Relaxed point defects in PbCa3S4 (I4132)

Each is one defect in a periodic cell, named by the atoms that it adds and removes. Nearby atoms may have rearranged, and its site needn't be the most stable one. Unless it was free, the lattice is the bulk crystal's, which may come from another functional.

Ca in place of one S atom (Ca25Pb8S31, charge -4, atomic moments summing to 0.8 μB), relaxed in r2SCAN+rVV10:
64
Lattice="0 0 -11.508 0 11.508 0 11.508 0 0" pbc="T T T"
S 1.696 4.573 -10.212
Ca 4.387 9.999 -10.192
S 9.546 1.238 -10.055
Ca 6.956 1.408 -10.077
Pb 0.644 2.007 -10.087
Ca 4.34 4.344 -10.053
Ca 1.479 7.206 -10.089
S 4.382 7.211 -10.09
S 10.09 7.305 -10.125
S 1.429 9.905 -10.078
S 7.15 10.04 -10.136
S 7.096 4.322 -9.992
Pb 10.117 4.323 -9.99
Ca 7.229 7.212 -10.031
Ca 10.019 10.077 -10.037
S 4.193 1.445 -9.871
Ca 2.141 0.161 -8.278
S 4.507 10.297 -7.493
S 1.625 6.671 -7.403
Ca 10.016 1.492 -7.263
Ca 1.467 4.053 -7.331
S 9.772 10.309 -7.268
S 7.259 1.546 -7.161
S 4.406 4.359 -7.182
Ca 7.258 4.418 -7.18
Ca 4.243 7.276 -7.19
S 7.068 7.257 -7.234
Ca 7.154 10.111 -7.213
Ca 4.631 1.626 -7.062
S 10.074 4.28 -7.094
Pb 10.45 7.528 -7.014
Pb 1.33 9.514 -6.33
Pb 3.892 9.872 -4.707
Ca 1.481 1.401 -4.432
S 1.455 4.278 -4.379
S 7.229 4.255 -4.373
Ca 7.252 1.428 -4.295
S 10.098 1.473 -4.342
S 4.395 1.554 -4.341
Ca 4.311 4.312 -4.332
Ca 10.119 4.305 -4.33
S 4.296 7.053 -4.263
Ca 1.453 7.153 -4.34
Pb 7.208 7.248 -4.339
S 7.268 10.14 -4.325
Ca 10.046 10.102 -4.346
S 10.126 7.169 -4.162
S 1.156 10.263 -3.787
S 1.501 1.494 -1.73
Pb 4.223 1.397 -1.487
S 7.3 1.395 -1.457
Ca 1.461 4.295 -1.465
S 10.152 4.347 -1.527
S 4.289 4.396 -1.457
S 1.464 7.208 -1.457
Ca 7.194 10.093 -1.479
Ca 10.167 1.459 -1.35
Pb 7.226 4.318 -1.447
Ca 4.31 7.206 -1.434
Ca 10.118 7.242 -1.396
S 7.21 7.273 -1.353
S 4.32 9.997 -1.401
S 10.041 10.097 -1.381
Ca 1.441 10.144 -1.235

Ca in place of one S atom (Ca25Pb8S31, charge +3, atomic moments summing to 0.2 μB), loosely relaxed in r2SCAN+rVV10:
64
Lattice="0 0 -11.508 0 11.508 0 11.508 0 0" pbc="T T T"
Pb 1.768 1.817 -10.433
Ca 9.91 9.968 -10.202
Ca 7.217 1.439 -10.068
Pb 10.056 4.348 -10.087
Ca 4.398 4.403 -10.077
S 1.575 4.455 -10.109
Ca 1.473 7.244 -10.102
S 4.33 7.218 -10.053
Ca 7.183 7.205 -10.08
S 10.083 7.224 -10.142
S 1.437 10.022 -10.115
Ca 4.338 10.049 -10.071
S 7.16 10.083 -10.059
S 10.027 1.345 -9.951
S 4.415 1.48 -10.036
S 7.181 4.323 -9.985
Ca 0.409 0.233 -8.408
S 7.187 7.21 -7.262
Ca 4.334 1.458 -7.2
S 7.03 1.459 -7.174
S 4.281 4.284 -7.208
Ca 1.463 4.359 -7.182
Ca 7.145 4.368 -7.182
Ca 4.41 7.132 -7.197
Pb 10.04 7.221 -7.174
S 4.422 10.039 -7.236
Ca 7.22 10.071 -7.196
S 10.03 10.282 -7.19
S 10.097 4.31 -7.104
S 1.583 7.118 -7.145
Ca 9.628 1.623 -6.978
Pb 1.774 9.713 -6.832
S 4.261 1.503 -4.42
S 7.206 4.247 -4.385
S 1.447 4.275 -4.369
Ca 7.157 1.449 -4.263
Ca 1.424 1.463 -4.275
S 10.087 1.46 -4.279
Ca 4.323 4.327 -4.326
Ca 10.083 4.342 -4.278
S 4.267 7.133 -4.312
Pb 7.216 7.187 -4.285
S 10.165 7.208 -4.262
Ca 10.077 10.088 -4.287
S 7.285 10.156 -4.318
Ca 1.46 7.129 -4.219
S 1.407 10.047 -4.185
Pb 4.432 10.04 -4.21
S 1.401 1.496 -1.512
Pb 4.44 1.457 -1.517
S 10.168 4.317 -1.483
Ca 1.461 4.417 -1.515
Ca 10.088 7.2 -1.455
S 10.088 10.088 -1.454
S 7.284 1.369 -1.42
Ca 10.069 1.442 -1.413
S 4.265 4.383 -1.443
Pb 7.213 4.354 -1.445
S 1.456 7.217 -1.42
Ca 4.33 7.197 -1.418
S 7.207 7.264 -1.373
Ca 1.442 10.045 -1.391
S 4.331 10.016 -1.353
Ca 7.212 10.062 -1.432

Ca in place of one S atom (Ca25Pb8S31, charge +1, atomic moments summing to 0.5 μB), loosely relaxed in r2SCAN+rVV10:
64
Lattice="0 0 -11.508 0 11.508 0 11.508 0 0" pbc="T T T"
Pb 1.742 1.837 -10.232
S 10.061 7.221 -10.163
Ca 9.957 9.984 -10.174
Ca 7.247 1.443 -10.063
S 4.46 1.503 -10.063
Pb 10.075 4.333 -10.067
Ca 4.388 4.404 -10.077
S 1.572 4.472 -10.147
Ca 1.457 7.24 -10.101
S 4.327 7.227 -10.069
Ca 7.174 7.22 -10.075
S 1.453 9.998 -10.132
Ca 4.343 10.078 -10.095
S 7.193 10.09 -10.09
S 7.183 4.335 -9.994
S 10.087 1.316 -9.913
Ca 0.549 0.067 -8.23
S 4.584 10.148 -7.356
S 1.44 6.911 -7.29
S 7.12 7.212 -7.264
Ca 4.3 1.458 -7.232
S 7.055 1.489 -7.18
Ca 1.434 4.207 -7.217
S 4.291 4.314 -7.215
Ca 7.13 4.376 -7.185
Ca 4.308 7.19 -7.19
Pb 10.094 7.224 -7.194
Ca 7.255 10.076 -7.21
S 9.999 10.242 -7.173
S 10.035 4.317 -7.105
Ca 9.686 1.615 -7.024
Pb 2.032 9.631 -6.572
S 4.274 1.503 -4.425
S 1.436 4.298 -4.367
S 7.191 4.264 -4.379
Ca 1.406 1.451 -4.329
Ca 7.15 1.462 -4.278
S 10.042 1.479 -4.284
Ca 4.299 4.316 -4.347
Ca 10.082 4.346 -4.294
S 4.288 7.108 -4.293
Ca 1.473 7.188 -4.303
Pb 7.212 7.193 -4.319
S 10.165 7.216 -4.268
Pb 4.388 10.038 -4.251
Ca 10.059 10.109 -4.286
S 7.251 10.166 -4.311
S 1.288 10.157 -4.014
S 1.396 1.503 -1.545
Pb 4.362 1.468 -1.504
S 10.157 4.326 -1.49
Ca 1.458 4.385 -1.517
S 4.267 4.393 -1.456
S 1.449 7.211 -1.453
Ca 10.094 7.212 -1.465
S 7.294 1.384 -1.419
Ca 10.097 1.443 -1.412
Pb 7.206 4.346 -1.447
Ca 4.312 7.202 -1.423
S 7.199 7.269 -1.38
S 4.338 10.017 -1.386
Ca 7.209 10.076 -1.436
S 10.055 10.09 -1.433
Ca 1.428 10.083 -1.349

Ca in place of one S atom (Ca25Pb8S31, charge -1, atomic moments summing to 0.3 μB), loosely relaxed in r2SCAN+rVV10:
64
Lattice="0 0 -11.508 0 11.508 0 11.508 0 0" pbc="T T T"
Pb 0.772 2.094 -10.537
Pb 10.073 4.35 -10.151
Ca 7.098 1.429 -10.053
S 4.373 7.194 -10.076
S 10.084 7.279 -10.123
S 1.422 9.982 -10.135
Ca 4.394 9.974 -10.136
S 7.165 10.055 -10.067
Ca 4.348 4.321 -10.027
S 7.146 4.332 -9.996
S 1.65 4.611 -10.017
Ca 7.216 7.208 -10.047
Ca 1.49 7.262 -10.03
Ca 10.034 10.072 -10.034
S 9.733 1.269 -9.941
S 4.345 1.416 -9.885
Ca 2.204 0.387 -8.481
S 4.247 10.216 -7.307
Ca 10.064 1.429 -7.175
Ca 1.546 4.151 -7.228
S 10.149 4.231 -7.159
S 4.436 4.326 -7.159
Ca 7.291 4.379 -7.19
S 1.694 6.811 -7.199
Ca 4.345 7.182 -7.201
S 7.13 7.228 -7.241
Ca 7.03 10.094 -7.193
S 7.288 1.497 -7.134
Pb 10.3 7.321 -7.121
S 9.67 10.249 -7.134
Ca 4.661 1.605 -7.039
Pb 0.816 9.843 -6.784
Ca 1.452 1.376 -4.458
S 7.217 4.266 -4.381
Ca 10.119 4.304 -4.361
Ca 1.432 7.154 -4.352
S 10.097 1.443 -4.296
S 4.368 1.523 -4.321
Ca 7.266 1.459 -4.263
S 1.454 4.257 -4.329
Ca 4.301 4.336 -4.301
S 4.255 7.141 -4.297
Pb 7.2 7.195 -4.326
Pb 4.261 10.079 -4.326
S 7.186 10.158 -4.285
S 10.127 7.198 -4.228
Ca 9.994 10.086 -4.236
S 1.318 10.036 -4.113
S 1.499 1.324 -1.751
S 10.075 4.395 -1.586
Pb 4.283 1.428 -1.399
S 7.293 1.385 -1.42
Ca 10.131 1.504 -1.389
Ca 1.384 4.291 -1.425
Pb 7.183 4.336 -1.449
S 4.221 4.364 -1.422
S 1.443 7.169 -1.45
Ca 4.29 7.166 -1.424
Ca 10.095 7.238 -1.425
S 7.193 7.272 -1.358
Ca 1.42 10.039 -1.378
S 4.325 9.975 -1.4
Ca 7.207 10.081 -1.411
S 10.052 10.105 -1.397

Ca in place of one S atom (Ca25Pb8S31, charge -3, atomic moments summing to 0.4 μB), relaxed in r2SCAN+rVV10:
64
Lattice="0 0 -11.508 0 11.508 0 11.508 0 0" pbc="T T T"
Pb 0.699 2.105 -10.19
S 1.468 9.953 -10.158
S 9.591 1.189 -10.062
Ca 7.026 1.423 -10.068
Pb 10.195 4.249 -10.072
S 1.748 4.683 -10.121
S 4.401 7.215 -10.082
S 10.099 7.381 -10.096
Ca 4.381 9.982 -10.129
S 7.139 10.031 -10.081
Ca 10.061 10.097 -10.051
Ca 4.345 4.32 -10.037
S 7.063 4.321 -9.995
Ca 7.249 7.19 -10.036
Ca 1.49 7.269 -10.042
S 4.306 1.393 -9.853
Ca 2.179 0.305 -8.42
Ca 10.069 1.509 -7.296
Ca 1.48 4.121 -7.319
S 4.302 10.194 -7.291
S 4.419 4.334 -7.159
Ca 7.268 4.382 -7.197
S 1.678 6.798 -7.226
Ca 4.322 7.186 -7.219
S 7.095 7.24 -7.227
Ca 7.064 10.111 -7.214
S 9.693 10.328 -7.182
S 7.27 1.515 -7.143
S 10.077 4.297 -7.076
Pb 10.28 7.334 -7.106
Ca 4.642 1.611 -7.034
Pb 0.807 9.72 -6.748
Ca 1.474 1.389 -4.516
S 7.207 4.272 -4.373
Ca 1.407 7.15 -4.37
S 10.115 1.438 -4.336
S 4.406 1.526 -4.303
Ca 7.292 1.466 -4.279
S 1.453 4.271 -4.349
Ca 4.287 4.338 -4.315
Ca 10.122 4.29 -4.326
S 4.239 7.147 -4.305
Pb 7.206 7.182 -4.32
Pb 4.276 10.092 -4.333
Ca 10.026 10.086 -4.276
S 7.219 10.157 -4.299
S 10.102 7.189 -4.184
S 1.369 10.042 -4.105
S 1.477 1.373 -1.828
S 10.111 4.36 -1.561
S 4.249 4.371 -1.452
S 1.448 7.185 -1.468
Pb 4.201 1.444 -1.388
S 7.288 1.388 -1.448
Ca 1.408 4.228 -1.385
Pb 7.223 4.311 -1.393
Ca 4.284 7.171 -1.419
Ca 10.113 7.214 -1.38
S 7.199 7.275 -1.353
S 4.337 9.983 -1.404
Ca 1.43 10.089 -1.38
Ca 7.227 10.093 -1.413
S 10.075 10.089 -1.43
Ca 10.18 1.486 -1.337

Ca in place of one S atom (Ca25Pb8S31, charge -5, atomic moments summing to 0.3 μB), relaxed in r2SCAN+rVV10:
64
Lattice="0 0 -11.508 0 11.508 0 11.508 0 0" pbc="T T T"
S 1.747 4.548 -10.243
Ca 4.398 9.971 -10.188
Ca 6.898 1.414 -10.084
Ca 4.343 4.339 -10.061
Ca 1.467 7.143 -10.097
S 4.405 7.195 -10.087
S 10.092 7.412 -10.106
S 1.523 9.797 -10.064
S 7.151 10.03 -10.133
S 9.433 1.2 -10.043
Pb 0.512 1.912 -10.048
Pb 10.248 4.236 -10.003
S 7.056 4.323 -10.001
Ca 7.26 7.206 -10.026
Ca 10.086 10.13 -10.022
S 4.174 1.428 -9.872
Ca 2.124 0.145 -8.337
S 4.515 10.29 -7.491
Ca 1.438 4.023 -7.39
S 1.613 6.649 -7.394
Ca 10 1.525 -7.279
S 7.239 1.551 -7.152
S 4.399 4.354 -7.183
Ca 7.258 4.421 -7.2
Ca 4.237 7.274 -7.201
S 7.066 7.264 -7.226
Ca 7.163 10.12 -7.224
S 9.782 10.334 -7.242
Ca 4.607 1.616 -7.064
S 10.059 4.309 -7.066
Pb 10.44 7.525 -7.054
Pb 1.334 9.526 -6.327
Pb 3.893 9.87 -4.717
Ca 1.477 1.403 -4.443
S 1.456 4.278 -4.395
S 7.224 4.267 -4.378
Ca 7.252 1.441 -4.293
S 10.099 1.483 -4.343
S 4.392 1.556 -4.341
Ca 4.311 4.313 -4.341
Ca 10.118 4.317 -4.329
S 4.296 7.053 -4.262
Ca 1.449 7.15 -4.348
Pb 7.22 7.249 -4.335
Ca 10.054 10.116 -4.339
S 7.279 10.151 -4.32
S 10.127 7.189 -4.151
S 1.167 10.262 -3.773
S 1.502 1.52 -1.744
Pb 4.213 1.41 -1.479
S 7.293 1.405 -1.464
Ca 1.459 4.294 -1.462
S 4.295 4.399 -1.478
S 10.154 4.362 -1.549
S 1.465 7.209 -1.47
Ca 7.207 10.104 -1.465
Pb 7.242 4.325 -1.406
Ca 4.308 7.208 -1.424
S 7.215 7.282 -1.352
Ca 10.126 7.255 -1.366
S 4.327 10.004 -1.403
S 10.055 10.123 -1.378
Ca 10.176 1.489 -1.303
Ca 1.441 10.182 -1.202

Pb in place of one S atom (Ca24Pb9S31, charge -2), relaxed in r2SCAN+rVV10:
64
Lattice="0 0 -11.508 0 11.508 0 11.508 0 0" pbc="T T T"
S 1.443 9.951 -10.191
Ca 7.191 1.424 -10.078
S 9.938 1.372 -10.106
S 1.506 4.438 -10.121
Ca 1.455 7.202 -10.065
S 4.329 7.188 -10.083
Ca 7.183 7.207 -10.072
S 10.063 7.267 -10.146
Ca 4.306 10.066 -10.064
S 7.193 10.06 -10.086
Ca 10.083 10.086 -10.072
Pb 1.446 1.439 -9.988
S 4.446 1.429 -10.036
Ca 4.3 4.307 -10.047
S 7.122 4.324 -10.011
Pb 10.105 4.28 -10.047
S 7.132 7.198 -7.266
S 4.443 10.028 -7.27
Ca 4.425 1.432 -7.22
S 7.187 1.448 -7.188
Ca 9.946 1.43 -7.196
Ca 7.176 4.326 -7.198
Ca 1.446 4.38 -7.21
S 4.369 4.354 -7.201
S 1.522 7.025 -7.191
Ca 4.305 7.183 -7.211
Pb 10.115 7.215 -7.198
Ca 7.187 10.074 -7.214
S 9.926 10.117 -7.199
Pb 1.412 10.155 -7.196
Pb 1.428 1.505 -7.131
S 10.005 4.287 -7.126
S 4.38 1.507 -4.358
Ca 4.285 4.303 -4.355
S 7.198 4.254 -4.382
Pb 4.283 10.093 -4.359
Ca 1.429 1.429 -4.256
Ca 7.21 1.437 -4.315
S 10.015 1.438 -4.274
Ca 10.105 4.283 -4.331
S 1.44 4.353 -4.287
S 4.259 7.121 -4.309
Ca 1.444 7.183 -4.327
Pb 7.194 7.196 -4.334
S 7.261 10.132 -4.316
Ca 10.082 10.099 -4.325
S 10.135 7.19 -4.246
S 1.369 10.031 -4.194
S 1.377 1.454 -1.61
Ca 1.439 4.316 -1.459
S 10.133 4.325 -1.514
Pb 4.271 1.436 -1.434
S 7.267 1.369 -1.44
Ca 10.092 1.427 -1.446
Pb 7.195 4.301 -1.441
S 4.254 4.391 -1.446
S 1.44 7.194 -1.445
Ca 4.29 7.195 -1.429
Ca 10.097 7.209 -1.441
S 7.192 7.261 -1.376
S 4.326 9.996 -1.374
Ca 1.428 10.082 -1.431
Ca 7.206 10.073 -1.432
S 10.061 10.065 -1.443
